Relaxed structures: I41/amd YSi2(001) on R-3c LaAlO3(01-12)

2 cells of YSi2(001) on 1 of LaAlO3(01-12), with [110] along [01-1-1]; the film is strained by −4.3% and −4.5% in the plane and +5.7% along its normal. The learned potential PET-MAD placed the film on the substrate, for up to three pairs of terminations. DFT then relaxed up to 6 Å on each side of the interface, with the rest of the substrate held and the rest of the film rigid, and the same atoms of each slab alone.

The interface (10 Al, 10 La, 30 O, 16 Si and 8 Y atoms), relaxed in r2SCAN+rVV10:
74
Lattice="5.3394 0 0 0 5.3496 0 0 0 48" pbc="T T F"
O 5.307 0.325 6.794
La 5.307 2.429 7.067
O 1.272 3.896 8.587
O 3.967 3.921 8.577
Al 5.299 5.266 8.587
O 1.316 1.389 8.828
O 3.975 1.41 8.83
Al 2.634 2.71 8.911
La 2.624 0.03 10.527
O 5.309 5.194 10.558
La 5.296 2.684 10.652
O 2.642 2.849 10.68
O 3.899 1.262 12.4
O 1.229 1.413 12.4
Al 5.309 0 12.506
Al 2.639 2.675 12.506
O 4.049 3.937 12.612
O 1.38 4.087 12.612
La 2.644 0 14.395
O 5.314 0.15 14.395
O 2.644 2.524 14.395
La 5.314 2.675 14.395
O 1.239 3.937 16.179
O 3.909 4.087 16.179
Al 5.319 0 16.285
Al 2.649 2.675 16.285
O 1.39 1.262 16.391
O 4.06 1.413 16.391
La 2.654 0 18.175
La 5.324 2.675 18.175
O 2.654 2.825 18.175
O 5.324 5.199 18.175
O 3.919 1.262 19.958
O 1.249 1.413 19.958
Al 2.66 2.681 20.041
Al 5.328 5.346 20.065
O 4.068 3.944 20.156
O 1.399 4.095 20.171
O 2.662 2.552 21.901
La 0 2.672 21.911
O 5.325 0.111 21.985
La 2.669 5.34 22.044
Al 2.666 2.661 23.691
O 1.309 3.95 23.783
O 4.003 3.964 23.789
Al 5.334 0.016 23.892
O 1.324 1.402 23.909
O 4.024 1.419 23.908
La 5.336 2.685 25.506
O 5.336 5.277 25.774
Si 0.002 5.339 27.44
Si 2.67 2.672 27.583
Y 2.675 5.343 28.903
Y 0.004 2.662 29.038
Si 2.673 2.668 29.981
Si 0.005 5.338 30.1
Si 1.373 1.35 31.415
Si 3.975 3.983 31.414
Y 4.018 1.324 32.628
Y 1.332 4.011 32.626
Si 1.34 1.33 33.899
Si 4.01 4.005 33.899
Si 0.007 2.668 35.269
Si 2.677 5.343 35.269
Y 2.676 2.669 36.447
Y 0.007 5.343 36.447
Si 0.005 2.67 37.657
Si 2.675 5.345 37.657
Si 4.015 1.327 38.999
Si 1.346 4.002 38.999
Y 1.344 1.328 40.162
Y 4.014 4.003 40.162
Si 4.01 1.329 41.323
Si 1.341 4.003 41.323

The strained slab of I41/amd YSi2(001) alone (16 Si and 8 Y atoms), relaxed in r2SCAN+rVV10:
24
Lattice="5.3394 0 0 0 5.3496 0 0 0 26.88" pbc="T T F"
Si 2.678 2.673 6.589
Si 0.008 5.348 6.589
Y 0.008 2.673 7.744
Y 2.678 5.348 7.744
Si 2.678 2.673 8.935
Si 0.008 5.348 8.935
Si 1.343 1.335 10.292
Si 4.013 4.01 10.292
Y 4.013 1.335 11.495
Y 1.343 4.01 11.494
Si 1.344 1.334 12.757
Si 4.013 4.009 12.757
Si 0.011 2.673 14.127
Si 2.68 5.347 14.127
Y 2.68 2.673 15.305
Y 0.01 5.348 15.305
Si 2.678 0 16.515
Si 0.009 2.675 16.515
Si 4.019 1.332 17.856
Si 1.349 4.007 17.856
Y 1.347 1.333 19.019
Y 4.017 4.008 19.019
Si 4.014 1.333 20.18
Si 1.344 4.008 20.18
